Relaxed structures from a DFT study of Ag on C's site in C (Fd-3m)

They can include metastable forms and reference structures, such as a clean host or a free molecule. Learned potentials proposed many of the starting structures, and made any amorphous part.

A periodic cell (AgC255, charge -1, net moment 2 μB), relaxed in r2SCAN:
256
Lattice="-7.1201 7.1201 7.1201 7.1201 -7.1201 7.1201 7.1201 7.1201 -7.1201" pbc="T T T"
C 6.226 6.228 -6.225
C 7.115 5.344 -5.34
C 5.338 7.12 -5.336
C 6.228 4.45 -4.449
C 9.753 4.485 -4.45
C 4.45 6.23 -4.447
C 3.563 3.56 -3.559
C 7.116 3.56 -3.561
C 10.642 3.594 -3.578
C 5.34 5.34 -3.56
C 3.564 7.125 -3.558
C 2.676 2.672 -2.669
C 9.775 2.666 -2.663
C 4.452 4.45 -2.671
C 8.004 4.452 -2.672
C 2.68 6.24 -2.67
C 6.229 6.23 -2.673
C 4.451 8.012 -2.671
C 3.562 1.781 -1.78
C 7.115 1.779 -1.778
C 1.796 3.568 -1.773
C 5.341 3.554 -1.786
C 8.894 3.558 -1.779
C 3.565 5.344 -1.78
C 7.12 5.336 -1.787
C 1.783 7.125 -1.78
C 5.341 7.12 -1.784
C 3.56 8.901 -1.782
C 10.612 1.752 -1.712
C 2.673 0.893 -0.889
C 6.226 0.89 -0.888
C 13.342 0.892 -0.879
C 0.925 2.672 -0.855
C 4.451 2.67 -0.89
C 8 2.667 -0.883
C 11.563 2.666 -0.875
C 6.228 4.438 -0.903
C 9.791 4.447 -0.891
C 2.679 4.455 -0.885
C 0.894 6.238 -0.885
C 4.453 6.228 -0.895
C 2.668 8.013 -0.894
C 9.731 0.894 -0.831
C 3.559 0.005 -0.003
C 7.111 0 0.007
C 10.665 -0.008 0.024
C 1.798 1.784 0.018
C 5.338 1.78 0.001
C 8.866 1.775 0.034
C 12.456 1.781 0.008
C 0.007 3.568 0.016
C 3.565 3.561 0.004
C 7.117 3.555 -0.003
C 10.679 3.558 0.006
C 1.784 5.345 0.005
C 5.345 5.319 -0.023
C 0 7.125 0.004
C 3.563 7.123 -0.002
C 1.762 8.904 -0.018
C 6.233 6.191 0.846
C 2.665 -0.882 0.886
C 6.225 -0.887 0.89
C 9.783 -0.895 0.903
C 0.891 0.893 0.894
C 4.449 0.892 0.891
C 7.99 0.891 0.91
C 11.565 0.888 0.899
C -0.889 2.672 0.897
C 2.68 2.67 0.9
C 6.227 2.669 0.892
C 9.783 2.667 0.899
C 4.453 4.449 0.889
C 8.014 4.441 0.886
C 0.894 4.455 0.899
C -0.891 6.24 0.9
C 2.674 6.235 0.894
C 0.886 8.013 0.889
C 4.457 8.012 0.879
C 2.634 9.792 0.855
C 0.881 11.575 0.886
C 5.378 7.087 1.731
C 3.524 8.922 1.745
C 3.552 -1.765 1.772
C 7.117 -1.78 1.782
C 10.68 -1.784 1.787
C 1.776 0.005 1.78
C 5.337 0.002 1.781
C 8.893 0 1.789
C 0 1.781 1.783
C 3.564 1.782 1.785
C 7.109 1.779 1.79
C 10.678 1.779 1.785
C -1.78 3.56 1.783
C 1.784 3.561 1.785
C 5.34 3.56 1.781
C 8.902 3.555 1.783
C -0.001 5.344 1.785
C 3.564 5.344 1.784
C 7.13 5.324 1.77
C -1.778 7.125 1.784
C 1.778 7.123 1.784
C -0.003 8.901 1.78
C -1.781 10.674 1.786
C 1.763 10.688 1.773
C 6.228 -2.664 2.672
C 9.795 -2.668 2.672
C 0.879 -0.88 2.67
C 4.447 -0.886 2.668
C 8.01 -0.887 2.675
C -0.892 0.892 2.672
C 2.67 0.892 2.67
C 6.225 0.892 2.675
C 9.788 0.89 2.674
C -2.669 2.667 2.673
C 0.89 2.67 2.671
C 4.452 2.67 2.672
C 8.007 2.669 2.673
C -0.891 4.45 2.672
C 2.668 4.449 2.674
C 6.232 4.448 2.668
C -2.668 6.23 2.671
C 0.885 6.228 2.674
C 4.456 6.232 2.676
C -0.892 8.012 2.672
C 2.659 8.012 2.677
C -2.668 9.787 2.672
C 0.883 9.792 2.669
C 7.157 -3.526 3.579
C 1.761 -1.762 3.556
C 5.34 -1.777 3.56
C 8.918 -1.762 3.564
C -0.005 0.005 3.558
C 3.561 0.002 3.558
C 7.119 0.002 3.562
C -1.78 1.779 3.56
C 1.781 1.78 3.559
C 5.34 1.781 3.56
C 8.899 1.78 3.562
C -3.554 3.554 3.559
C -0.006 3.554 3.561
C 3.56 3.56 3.561
C 7.119 3.56 3.56
C -1.78 5.34 3.56
C 1.756 5.319 3.566
C 5.34 5.341 3.56
C -3.557 7.12 3.558
C -0.004 7.12 3.562
C 3.51 7.087 3.599
Ag 5.34 8.823 3.56
C -1.78 8.899 3.56
C 1.771 8.901 3.564
C 4.452 -2.664 4.448
C 2.669 -0.887 4.446
C 0.891 0.891 4.446
C 4.454 0.892 4.446
C -0.892 2.667 4.448
C 2.672 2.669 4.447
C 6.228 2.67 4.448
C 9.79 2.67 4.449
C -2.669 4.45 4.448
C 0.877 4.438 4.449
C 8.011 4.449 4.447
C -4.445 6.228 4.446
C -0.893 6.23 4.45
C 6.223 6.232 4.444
C -2.669 8.012 4.448
C -0.893 9.787 4.448
C 8.047 -2.635 4.45
C 6.232 -0.886 4.452
C 8.009 0.892 4.45
C 4.447 4.448 4.453
C 2.625 6.191 4.454
C 0.88 8.008 4.455
C 6.412 -4.26 4.633
C 4.209 7.825 4.691
C 3.562 -1.78 5.338
C 7.128 -1.765 5.348
C 1.787 0 5.331
C 5.342 0.002 5.339
C 0.002 1.779 5.335
C 3.57 1.779 5.33
C 7.115 1.782 5.335
C -1.781 3.56 5.337
C 1.777 3.555 5.338
C 5.339 3.56 5.339
C 8.895 3.561 5.335
C -3.56 5.344 5.335
C -0.007 5.336 5.34
C 7.115 5.344 5.336
C -1.782 7.125 5.336
C 7.155 -5.318 5.376
C 5.358 -3.526 5.378
C 3.549 5.324 5.35
C 1.755 7.112 5.355
C 5.301 7.087 5.389
C 0.896 -0.895 6.217
C 4.454 -0.887 6.231
C -0.885 0.888 6.221
C 2.689 0.891 6.211
C 6.23 0.892 6.229
C -2.671 2.672 6.224
C 0.896 2.667 6.221
C 4.453 2.669 6.228
C 8 2.67 6.22
C 2.665 4.441 6.235
C 6.226 4.449 6.232
C -4.455 4.455 6.221
C -0.893 4.452 6.225
C -2.67 6.24 6.22
C 0.877 6.225 6.237
C 6.23 -2.635 6.267
C 4.446 6.191 6.275
C 7.116 -7.117 7.122
C 1.785 -1.784 7.115
C 5.344 -1.762 7.139
C 0.015 -0.008 7.096
C 3.569 0 7.113
C -1.777 1.781 7.112
C 1.814 1.775 7.086
C 5.341 1.78 7.119
C -3.568 3.568 7.104
C 0 3.558 7.114
C 3.562 3.555 7.123
C 7.115 3.561 7.116
C -5.345 5.345 7.116
C 1.775 5.336 7.125
C 5.334 5.319 7.144
C -1.784 5.358 7.101
C 4.452 -2.668 8.016
C 2.683 -0.895 8.003
C 0.948 0.894 7.951
C 4.454 0.891 8.009
C -0.883 2.666 7.995
C 2.679 2.667 8.004
C 6.228 2.67 8.01
C 0.888 4.447 8.012
C 4.451 4.438 8.023
C -2.67 4.485 7.973
C 0.067 1.751 8.833
C 3.567 -1.784 8.9
C 1.804 -0.008 8.885
C 3.565 1.779 8.898
C -1.799 3.594 8.863
C 1.785 3.558 8.9
C -0.649 0.705 9.549
C -2.853 2.86 9.607
C 2.682 -2.682 9.792
C 0.934 -0.929 9.786
C 2.679 0.888 9.785
C 0.905 2.666 9.783
C 0.049 -0.034 10.642
C 1.803 -1.801 10.675
C 1.788 1.781 10.677
C 0.901 0.892 11.563
C 1.782 0.003 12.457
C 0.886 -0.885 13.346
